Relaxed surfaces of ThTi2O6 (P-31m)

Miller indices refer to the conventional cell with roughly a = 5.2 Å, c = 4.8 Å. A slab's termination, or an adsorbate's site, needn't be the most stable one. Unless it was free, the lattice is the bulk crystal's, which may come from another functional.

A (10-11) slab (24 O, 4 Th and 8 Ti atoms), relaxed in r2SCAN:
36
Lattice="5.1112 0 0 2.5556 6.6724 0 0 0 27.8842" pbc="T T F"
O 6.628 6.568 7.853
O 3.355 2.624 8.049
Ti 2.738 1.004 8.578
O 4.222 5.778 8.612
O 0.934 1.559 9.027
Th 5.059 3.653 9.065
Ti 2.628 6.434 9.269
O 1.885 4.728 9.887
O 3.532 0.854 10.192
O 4.191 3.701 11.114
O 3.291 6.393 11.27
Ti 2.566 4.716 11.717
O 1.617 2.918 11.997
Th 2.513 0.784 12.322
O 6.066 5.346 12.543
Ti 5.142 3.606 12.815
O 4.419 1.854 13.231
O 3.513 4.569 13.418
O 1.599 0.766 14.466
O 5.804 3.481 14.653
Ti 5.081 1.728 15.069
O 6.712 6.662 15.341
Th 2.598 4.551 15.562
O 3.494 2.416 15.887
Ti 2.545 0.619 16.167
O 4.375 5.614 16.614
O 0.92 1.633 16.77
O 6.691 4.481 17.692
O 3.227 0.607 17.997
Ti 5.039 5.573 18.615
Th 5.164 1.682 18.82
O 4.177 3.776 18.857
Ti 2.373 4.331 19.306
O 3.445 6.229 19.272
O 1.756 2.711 19.835
O 6.15 5.439 20.031

A (2-1-12) slab (36 O, 6 Th and 12 Ti atoms), relaxed in r2SCAN:
54
Lattice="7.1451 0 0 0 8.8529 0 0 0 27.0588" pbc="T T F"
O 6.812 0 7.991
O 1.827 1.576 8.736
O 1.827 7.276 8.736
Th 3.412 0 9.233
Ti 0.093 1.36 9.164
Ti 0.093 7.492 9.164
O 5.128 1.587 9.373
O 5.128 7.265 9.373
O 4.632 4.426 9.6
O 7.105 2.966 10.269
O 7.105 5.887 10.269
O 0.275 0 10.456
Ti 5.138 2.985 10.63
Ti 5.138 5.868 10.63
Th 1.611 4.426 10.91
O 3.238 2.775 11.204
O 3.238 6.078 11.204
O 3.182 0 11.429
O 5.514 4.426 11.977
O 5.325 1.661 12.245
O 5.325 7.192 12.245
Ti 3.473 1.53 12.654
Ti 3.473 7.323 12.654
Th 6.865 0 12.859
O 1.477 1.582 13.021
O 1.477 7.271 13.021
O 1.229 4.426 13.122
O 3.753 0 13.937
O 3.505 2.845 14.038
O 3.505 6.008 14.038
Th 5.262 4.426 14.2
Ti 1.509 2.896 14.405
Ti 1.509 5.957 14.405
O 6.802 2.766 14.814
O 6.802 6.087 14.814
O 6.613 0 15.082
O 1.8 4.426 15.629
O 1.743 1.652 15.855
O 1.743 7.201 15.855
Th 3.371 0 16.149
Ti 6.989 1.441 16.429
Ti 6.989 7.412 16.429
O 4.707 4.426 16.603
O 5.022 1.46 16.79
O 5.022 7.393 16.79
O 0.35 0 17.459
O 6.999 2.839 17.686
O 6.999 6.014 17.686
Th 1.57 4.426 17.826
Ti 4.889 3.066 17.895
Ti 4.889 5.787 17.895
O 3.155 2.85 18.323
O 3.155 6.003 18.323
O 5.315 4.426 19.068

A (11-22) slab (36 O, 6 Th and 12 Ti atoms), relaxed in r2SCAN:
54
Lattice="7.1451 0 0 0 8.8529 0 0 0 25.1323" pbc="T T F"
O 5.949 0 7.688
O 5.624 2.559 8.019
O 5.624 6.294 8.019
O 1.365 0 8.074
O 1.304 2.792 8.201
O 1.304 6.061 8.201
Th 3.728 0 8.25
Ti 0.045 1.506 8.302
Ti 0.045 7.346 8.302
O 3.954 4.426 9.509
O 3.786 1.553 9.741
Ti 5.191 2.964 9.727
Th 1.605 4.426 9.714
Ti 5.191 5.889 9.727
O 3.786 7.3 9.741
O 6.742 1.564 10.07
O 6.424 4.426 10.085
O 6.742 7.289 10.07
O 2.154 0 11.398
O 1.993 2.82 11.543
O 1.993 6.033 11.543
O 4.828 2.771 11.731
O 4.828 6.082 11.731
Th 6.986 0 11.843
Ti 3.411 1.472 11.751
Ti 3.411 7.381 11.751
O 4.662 0 11.986
O 0.32 4.426 13.146
Th 5.141 4.426 13.289
O 0.154 1.655 13.402
Ti 1.571 2.954 13.382
Ti 1.571 5.899 13.382
O 0.154 7.198 13.402
O 2.989 1.606 13.589
O 2.989 7.247 13.589
O 2.828 4.426 13.734
O 5.703 0 15.048
O 5.385 2.863 15.062
O 5.385 5.99 15.062
Th 3.377 0 15.419
Ti 6.936 1.463 15.405
O 1.196 2.874 15.391
O 1.196 5.979 15.391
Ti 6.936 7.39 15.405
O 1.028 0 15.624
Ti 4.937 2.92 16.831
Ti 4.937 5.933 16.831
O 3.678 1.635 16.931
Th 1.254 4.426 16.882
O 3.678 7.218 16.931
O 6.503 1.867 17.113
O 3.617 4.426 17.058
O 6.503 6.986 17.113
O 6.178 4.426 17.444
